Relaxed point defects in LaFSe (P63/mmc)

Each is one defect in a periodic cell, named by the atoms that it adds and removes. Nearby atoms may have rearranged, and its site needn't be the most stable one. Unless it was free, the lattice is the bulk crystal's, which may come from another functional.

Se in place of one La atom (F16La15Se17, charge -4, atomic moments summing to 0.7 μB), loosely relaxed in r2SCAN:
48
Lattice="-6.3344 -3.6572 -8.247 -6.3344 -3.6572 8.247 -10.5573 3.6572 0" pbc="T T T"
F -10.149 -3.425 -6.282
La -14.687 -1.195 -6.261
F -12.539 -2.381 -6.225
La -10.42 -1.107 -6.11
Se -7.592 -2.01 -5.225
Se -14.636 -3.648 -4.127
Se -16.621 -0.407 -4.096
Se -12.593 -0.025 -4.129
Se -10.73 -3.761 -3.731
F -6.374 -1.245 -2.433
La -8.43 -2.418 -2.254
La -4.209 -2.415 -2.265
F -12.627 2.443 -2.202
La -16.82 -2.446 -2.001
F -18.929 -1.205 -2.037
F -14.683 -1.214 -1.991
F -10.512 -1.161 -2.042
La -10.545 1.288 -2.019
La -10.554 -6.043 -1.887
La -12.626 -2.469 -1.888
F -12.719 -4.909 -1.795
Se -4.348 -0.066 -0.535
Se -6.258 -3.545 -0.071
Se -8.312 0.02 -0.077
Se -18.899 -3.673 -0.034
Se -14.868 -3.642 0.005
Se -10.4 -3.563 0.007
Se -12.637 0.085 -0.034
Se -10.576 3.546 0.002
La -8.472 -4.806 2.029
F -20.915 -2.529 2.019
F -4.115 -2.363 2.027
F -16.916 -2.283 1.992
F -8.302 -2.349 2.011
F -12.651 -2.223 2.026
La -10.514 -1.276 2.018
La -14.718 -1.16 2.003
La -6.149 -1.112 2.019
F -10.428 1.112 2.006
La -12.504 2.48 2.13
Se -10.424 -3.58 4.007
Se -6.27 -3.532 4.115
Se -12.645 0.082 4.122
Se -15.01 -3.202 4.168
La -12.651 -2.427 5.979
F -10.535 -1.173 6.042
La -8.449 -2.438 6.13
F -14.721 -1.117 6.255

La in place of one F atom (F15La17Se16, charge +2), loosely relaxed in r2SCAN:
48
Lattice="-6.3344 -3.6572 -8.247 -6.3344 -3.6572 8.247 -10.5573 3.6572 0" pbc="T T T"
F -12.661 -2.415 -6.136
F -8.142 -2.257 -6.107
La -14.781 -1.227 -6.131
La -10.558 -1.203 -6.132
La -6.351 -1.221 -4.514
Se -14.75 -3.679 -4.065
Se -10.516 -3.623 -4.119
Se -12.743 0.054 -4.122
Se -16.877 -0.294 -3.974
Se -8.706 0.164 -3.97
La -21.027 -2.506 -2.216
La -12.684 -2.332 -2.209
La -16.937 -2.471 -1.992
La -8.457 -2.443 -1.972
F -19.023 -1.257 -2.05
F -14.773 -1.232 -2.002
F -10.605 -1.215 -2.04
La -10.62 1.192 -1.991
F -12.685 2.424 -1.964
F -12.607 -4.846 -1.762
La -14.723 1.163 -1.833
Se -6.334 -3.6 0.031
Se -14.997 -3.532 -0.027
Se -10.302 -3.507 -0.025
Se -8.409 -0.028 0.034
Se -10.564 3.389 -0.018
Se -19.093 -3.592 0.107
Se -12.674 -0.098 0.11
Se -4.185 0.021 0.086
La -12.627 -4.86 0.692
La -8.444 -4.855 2.119
F -12.664 -2.81 2.149
F -16.913 -2.408 2.097
F -8.426 -2.428 2.131
La -14.788 -1.217 2.111
La -10.538 -1.233 2.115
La -6.324 -1.213 2.1
F -14.757 1.215 2.131
F -10.547 1.175 2.115
La -12.655 2.42 2.12
F -10.873 -5.905 2.153
Se -12.659 -0.101 4.132
Se -6.342 -3.623 4.184
Se -10.329 -3.524 4.284
La -8.465 -2.449 6.198
F -14.787 -1.203 6.253
F -10.58 -1.225 6.285
La -12.69 -2.358 6.412

La in place of one F atom (F15La17Se16, charge +4), loosely relaxed in r2SCAN:
48
Lattice="-6.3344 -3.6572 -8.247 -6.3344 -3.6572 8.247 -10.5573 3.6572 0" pbc="T T T"
F -12.663 -2.424 -6.327
La -10.565 -1.21 -6.251
F -8.521 -2.485 -6.228
La -14.746 -1.194 -6.201
Se -10.664 -3.717 -4.201
Se -12.551 -0.065 -4.178
Se -6.347 -3.494 -3.999
Se -8.329 -0.1 -4.003
La -6.346 -1.218 -2.157
La -10.697 -6.1 -2.104
F -12.742 -4.919 -2.077
La -12.742 -2.558 -2.093
La -16.86 -2.309 -2.1
F -19.101 -1.34 -2.097
F -14.722 -1.287 -2.084
F -10.713 -1.246 -2.068
La -10.431 1.178 -2.069
F -12.463 2.449 -2.085
La -8.985 -2.749 -2.044
La -14.208 0.966 -2.034
Se -6.346 -3.484 -0.194
Se -8.292 -0.09 -0.196
Se -4.34 -0.082 -0.21
Se -10.678 -3.732 0.043
Se -14.799 -3.637 0.02
Se -19 -3.495 0.032
Se -12.535 -0.063 0.04
Se -10.546 3.64 0.015
F -14.772 1.215 1.938
La -12.716 -4.898 1.97
F -8.516 -2.475 2.041
F -16.858 -2.41 2.043
La -14.767 -1.214 2.05
F -10.499 1.249 2.043
La -12.66 2.425 1.997
F -12.668 -2.434 2.143
La -19.009 -1.224 2.106
La -10.561 -1.208 2.104
La -6.366 -1.239 2.081
F -21.109 -2.437 2.161
Se -16.892 -0.014 4.061
Se -8.45 0.008 4.064
Se -12.654 0.119 4.058
Se -10.674 -3.713 4.28
La -8.452 -2.442 6.176
La -12.601 -1.82 6.221
F -14.81 -1.136 6.157
F -10.445 -1.047 6.176

La in place of one F atom (F15La17Se16, charge -2), loosely relaxed in r2SCAN:
48
Lattice="-6.3344 -3.6572 -8.247 -6.3344 -3.6572 8.247 -10.5573 3.6572 0" pbc="T T T"
F -12.673 -2.427 -6.161
F -8.419 -2.422 -6.171
La -14.8 -1.215 -6.166
La -10.56 -1.217 -6.168
Se -16.896 -0.225 -4.292
Se -10.562 -3.657 -4.097
Se -12.685 0.002 -4.11
La -6.321 -1.212 -3.159
F -12.672 -4.88 -2.073
La -21.094 -2.451 -2.124
La -16.897 -2.446 -2.119
La -12.66 -2.419 -2.124
F -18.974 -1.251 -2.06
F -14.808 -1.245 -2.069
F -10.548 -1.177 -2.055
F -2.109 -1.189 -2.059
La -10.561 1.219 -2.133
La -8.399 -2.42 -1.699
La -4.235 -2.433 -1.674
Se -14.807 -3.646 -0.067
Se -10.58 -3.675 -0.048
Se -19.029 -3.614 0.017
Se -12.62 -0.043 0.008
Se -16.893 -0.054 0.112
Se -8.451 0.038 0.112
Se -4.186 0.024 0.135
La -12.686 -4.878 1.805
F -10.577 -6.085 2.039
F -16.946 -2.453 2.023
F -12.67 -2.458 2.025
F -8.394 -2.408 1.977
La -14.784 -1.226 2.032
F -10.573 1.19 2.011
La -8.445 -4.867 2.068
La -10.552 -1.22 2.05
La -6.315 -1.201 2.13
La -2.115 -1.22 2.079
F -14.781 1.217 2.072
Se -14.967 -3.536 3.94
Se -10.352 -3.518 3.938
Se -6.333 -3.641 4.116
Se -12.68 -0.021 4.114
Se -8.429 -0.001 4.119
La -8.462 -2.447 6.134
F -14.815 -1.23 6.173
F -10.532 -1.227 6.184
La -12.669 -2.453 6.552
Se -16.89 -0.028 8.183

La in place of one F atom (F15La17Se16, charge +3, atomic moments summing to 0.4 μB), loosely relaxed in r2SCAN:
48
Lattice="-6.3344 -3.6572 -8.247 -6.3344 -3.6572 8.247 -10.5573 3.6572 0" pbc="T T T"
F -12.66 -2.407 -6.139
F -8.099 -2.232 -6.126
La -14.785 -1.228 -6.124
La -10.56 -1.196 -6.136
La -6.354 -1.212 -4.575
Se -14.756 -3.68 -4.066
Se -10.507 -3.618 -4.125
Se -12.749 0.059 -4.119
Se -16.878 -0.259 -3.942
Se -8.68 0.151 -3.942
La -21.029 -2.51 -2.247
La -12.686 -2.334 -2.229
F -19.03 -1.259 -2.053
La -16.933 -2.463 -1.994
La -8.496 -2.467 -1.951
F -14.765 -1.228 -2.001
F -10.605 -1.222 -2.045
La -10.61 1.192 -1.991
F -12.677 2.417 -1.96
F -12.61 -4.85 -1.786
La -14.674 1.14 -1.798
Se -6.339 -3.586 0.026
Se -15.001 -3.527 -0.031
Se -10.306 -3.507 -0.015
Se -8.399 -0.041 0.03
Se -10.565 3.383 -0.02
Se -19.1 -3.577 0.112
Se -12.657 -0.112 0.11
Se -4.189 0.015 0.083
La -12.628 -4.867 0.607
F -10.919 -5.874 2.135
La -8.442 -4.849 2.133
F -12.66 -2.865 2.13
F -16.909 -2.408 2.106
La -14.791 -1.219 2.112
La -10.529 -1.23 2.128
La -6.325 -1.214 2.109
F -14.751 1.211 2.126
F -10.545 1.183 2.129
La -12.651 2.419 2.118
F -8.441 -2.437 2.156
Se -12.656 -0.117 4.128
Se -6.345 -3.629 4.18
Se -10.363 -3.549 4.332
La -8.479 -2.455 6.184
F -14.782 -1.199 6.254
F -10.585 -1.214 6.293
La -12.69 -2.302 6.467

La in place of one F atom (F15La17Se16, charge -1, atomic moments summing to 0.6 μB), relaxed in r2SCAN:
48
Lattice="-6.3344 -3.6572 -8.247 -6.3344 -3.6572 8.247 -10.5573 3.6572 0" pbc="T T T"
F -12.681 -2.425 -6.152
F -8.426 -2.422 -6.185
La -14.794 -1.21 -6.175
La -10.571 -1.221 -6.162
Se -16.933 -0.259 -4.273
Se -14.769 -3.654 -4.127
Se -10.551 -3.656 -4.098
Se -12.69 0.012 -4.1
La -6.252 -1.262 -3.253
F -12.665 -4.873 -2.059
La -21.107 -2.46 -2.125
La -16.882 -2.436 -2.096
La -12.661 -2.417 -2.13
F -14.803 -1.232 -2.063
La -10.571 1.217 -2.113
F -18.987 -1.268 -2.046
F -10.547 -1.193 -2.049
F -2.112 -1.191 -2.041
La -8.437 -2.501 -1.755
La -14.776 1.206 -1.64
Se -14.819 -3.626 -0.061
Se -10.565 -3.671 -0.039
Se -19.041 -3.62 0.029
Se -12.623 -0.046 0.018
Se -8.413 0.012 0.048
Se -16.915 -0.044 0.114
Se -4.221 0.035 0.116
La -12.712 -4.869 1.721
F -16.94 -2.457 2.042
F -12.665 -2.462 2.033
F -8.408 -2.41 1.992
La -14.788 -1.225 2.037
La -10.55 -1.206 2.041
F -10.558 1.194 1.991
F -10.603 -6.068 2.081
La -8.449 -4.867 2.085
La -6.329 -1.201 2.124
La -2.128 -1.222 2.06
F -14.787 1.214 2.063
Se -14.936 -3.55 3.985
Se -10.345 -3.463 3.996
Se -6.334 -3.648 4.123
Se -12.672 -0.02 4.115
La -8.439 -2.444 6.159
F -14.803 -1.229 6.178
F -10.524 -1.204 6.211
La -12.635 -2.364 6.465
Se -16.882 -0.039 8.185

La in place of one Se atom (F16La17Se15, charge +3), loosely relaxed in r2SCAN:
48
Lattice="-6.3344 -3.6572 -8.247 -6.3344 -3.6572 8.247 -10.5573 3.6572 0" pbc="T T T"
F -7.381 -2.784 -7.024
La -10.686 -1.172 -6.299
F -12.669 -2.545 -6.169
La -14.687 -1.424 -5.739
Se -10.477 -3.418 -4.275
Se -8.594 0.04 -4.066
Se -17.018 -0.075 -4.024
Se -12.743 0.051 -4.004
F -8.553 -4.933 -2.057
La -10.639 1.035 -2.111
La -16.979 -2.469 -1.986
La -12.748 -2.544 -1.951
La -8.528 -2.495 -1.976
La -4.401 -2.534 -1.995
F -10.659 -1.36 -1.979
F -14.832 -1.315 -2.024
F -6.447 -1.221 -2.023
F -12.605 -5.292 -1.937
F -0.994 -0.565 -1.14
La -11.738 -6.738 -0.166
Se -14.821 -3.751 0.039
Se -19.242 -3.707 0.047
Se -6.409 -3.701 0.015
Se -4.194 -0.068 0.014
Se -12.721 0.036 -0.016
Se -8.542 -0.004 0.044
Se -10.712 -3.828 0.056
F -10.319 2.338 1.145
F -21.438 -2.629 2.03
F -17.003 -2.477 1.988
F -8.511 -2.515 2.017
La -10.574 -1.378 2.004
La -14.897 -1.264 1.977
La -6.406 -1.302 1.974
La -12.646 2.408 1.959
La -8.565 -4.942 2.066
F -12.773 -2.378 2.096
F -14.819 1.183 2.34
La -12.75 -4.674 2.527
Se -17.07 -0.128 4.012
Se -12.388 -0.047 3.966
Se -8.472 -0.131 4.194
Se -10.527 -3.777 4.257
La -14.608 1.279 5.139
La -8.637 -2.417 6.104
La -12.782 -2.458 6.289
F -10.722 -1.237 6.288
F -15.135 -0.943 6.365

La in place of one Se atom (F16La17Se15, charge +5), loosely relaxed in r2SCAN:
48
Lattice="-6.3344 -3.6572 -8.247 -6.3344 -3.6572 8.247 -10.5573 3.6572 0" pbc="T T T"
F -8.14 -2.822 -6.316
F -12.497 -2.435 -6.305
La -10.436 -1.219 -6.31
La -14.617 -1.264 -6.148
La -19.106 -1.296 -4.953
Se -12.713 0.063 -4.263
Se -14.755 -3.505 -4.189
Se -16.656 0.119 -4.021
Se -10.858 -3.642 -3.925
La -10.465 1.017 -2.604
F -18.971 -1.217 -2.415
F -10.476 -1.272 -2.101
La -14.674 1.262 -2.067
F -12.343 2.608 -2.056
La -16.786 -2.396 -1.952
La -8.337 -2.386 -1.951
F -14.706 -1.165 -1.984
F -6.232 -1.203 -1.983
La -21.143 -2.483 -1.864
La -12.655 -2.294 -1.936
F -12.943 -5.998 -1.203
Se -12.48 0.149 -0.099
Se -3.981 0.057 -0.107
Se -14.676 -3.688 -0.035
Se -10.49 -3.731 0.015
Se -19.01 -3.585 0.01
Se -16.814 0.025 -0.006
Se -8.41 0.073 -0.033
La -11.56 3.058 0.145
F -22.266 -3.118 1.066
La -10.488 -1.145 1.946
F -10.707 1.653 1.927
F -12.568 -2.322 1.958
La -6.217 -1.202 1.983
La -18.776 -1.111 2.006
La -14.685 -1.135 1.98
La -12.612 -4.736 2.111
F -16.758 -2.459 2.066
F -8.386 -2.343 2.063
F -14.577 1.327 2.079
Se -10.5 -3.751 3.987
Se -16.736 0.074 4.024
Se -14.625 -3.746 4.061
Se -12.784 -0.294 4.309
La -8.546 -2.274 5.653
F -10.545 -1.147 6.142
La -12.522 -2.516 6.312
F -15.881 -0.929 7.043

La in place of one Se atom (F16La17Se15, charge -1), relaxed in r2SCAN:
48
Lattice="-6.3344 -3.6572 -8.247 -6.3344 -3.6572 8.247 -10.5573 3.6572 0" pbc="T T T"
F -8.127 -2.602 -6.474
La -10.487 -1.241 -6.278
F -12.585 -2.466 -6.18
La -14.652 -1.298 -6
Se -10.6 -3.572 -4.13
Se -16.863 0.011 -4.066
Se -8.448 -0.002 -4.125
Se -12.708 0.072 -4.129
La -20.977 -2.368 -2.293
La -10.597 1.045 -2.223
F -10.582 -1.318 -2.068
F -18.936 -1.187 -2.086
F -14.747 -1.231 -2.053
La -12.694 -2.522 -1.991
La -16.86 -2.425 -2.027
La -8.416 -2.428 -2.036
F -6.324 -1.192 -2.045
La -14.756 1.231 -2.022
F -12.655 -5.201 -1.787
F -12.349 2.616 -1.742
Se -19.016 -3.659 0.005
Se -14.774 -3.673 -0.002
Se -10.547 -3.657 -0.004
Se -16.894 -0.004 -0.004
Se -12.679 -0.012 -0.007
Se -8.456 0.007 -0.01
Se -4.21 -0.007 -0.015
F -10.87 -6.273 1.738
F -10.569 1.545 1.769
F -16.9 -2.472 2.035
F -8.479 -2.437 2.042
La -19.031 -1.245 2.007
La -14.808 -1.234 2.025
La -6.368 -1.238 2.016
La -10.53 -1.145 1.981
F -4.291 -2.475 2.074
F -12.643 -2.347 2.061
La -12.631 -4.708 2.219
La -2.247 -1.295 2.273
Se -10.514 -3.736 4.121
Se -6.367 -3.676 4.054
Se -12.618 -0.085 4.113
Se -8.446 -0.013 4.125
La -8.573 -2.364 5.991
F -10.639 -1.196 6.173
La -12.734 -2.422 6.266
F -15.093 -1.063 6.459
La -6.332 -3.653 8.241

La in place of one Se atom (F16La17Se15, charge +4, atomic moments summing to 0.6 μB), loosely relaxed in r2SCAN:
48
Lattice="-6.3344 -3.6572 -8.247 -6.3344 -3.6572 8.247 -10.5573 3.6572 0" pbc="T T T"
F -7.384 -2.764 -7.031
La -10.712 -1.173 -6.334
F -12.684 -2.538 -6.164
La -14.681 -1.396 -5.714
Se -10.464 -3.391 -4.292
Se -8.606 0.034 -4.075
Se -17.023 -0.081 -4.026
Se -12.745 0.065 -4.001
F -19.097 -1.277 -2.054
F -14.829 -1.329 -2.051
F -6.457 -1.211 -2.058
La -10.633 1.05 -2.099
La -4.434 -2.561 -1.983
La -16.973 -2.475 -1.98
La -12.731 -2.547 -1.963
La -8.521 -2.503 -1.978
F -10.652 -1.352 -1.961
F -12.617 -5.238 -1.936
F -0.997 -0.568 -1.101
La -11.707 -6.749 -0.194
Se -14.82 -3.741 0.041
Se -4.211 -0.095 -0.007
Se -16.956 -0.04 0.017
Se -12.732 0.047 -0.004
Se -8.542 -0.009 0.048
Se -10.715 -3.831 0.074
Se -19.24 -3.711 0.068
F -10.308 2.31 1.189
La -10.585 -1.396 1.937
La -12.664 2.43 1.947
F -10.877 -6.278 2.021
F -16.991 -2.476 1.988
F -8.515 -2.517 2.003
La -14.893 -1.27 1.978
La -6.422 -1.296 1.986
F -12.766 -2.407 2.091
La -19.099 -1.281 2.079
F -14.834 1.181 2.38
La -12.759 -4.7 2.553
Se -17.096 -0.131 4.044
Se -12.372 -0.052 3.95
Se -10.532 -3.758 4.247
Se -8.491 -0.148 4.171
La -14.602 1.299 5.121
La -8.616 -2.412 6.127
La -12.792 -2.442 6.299
F -10.717 -1.242 6.306
F -15.08 -0.987 6.331
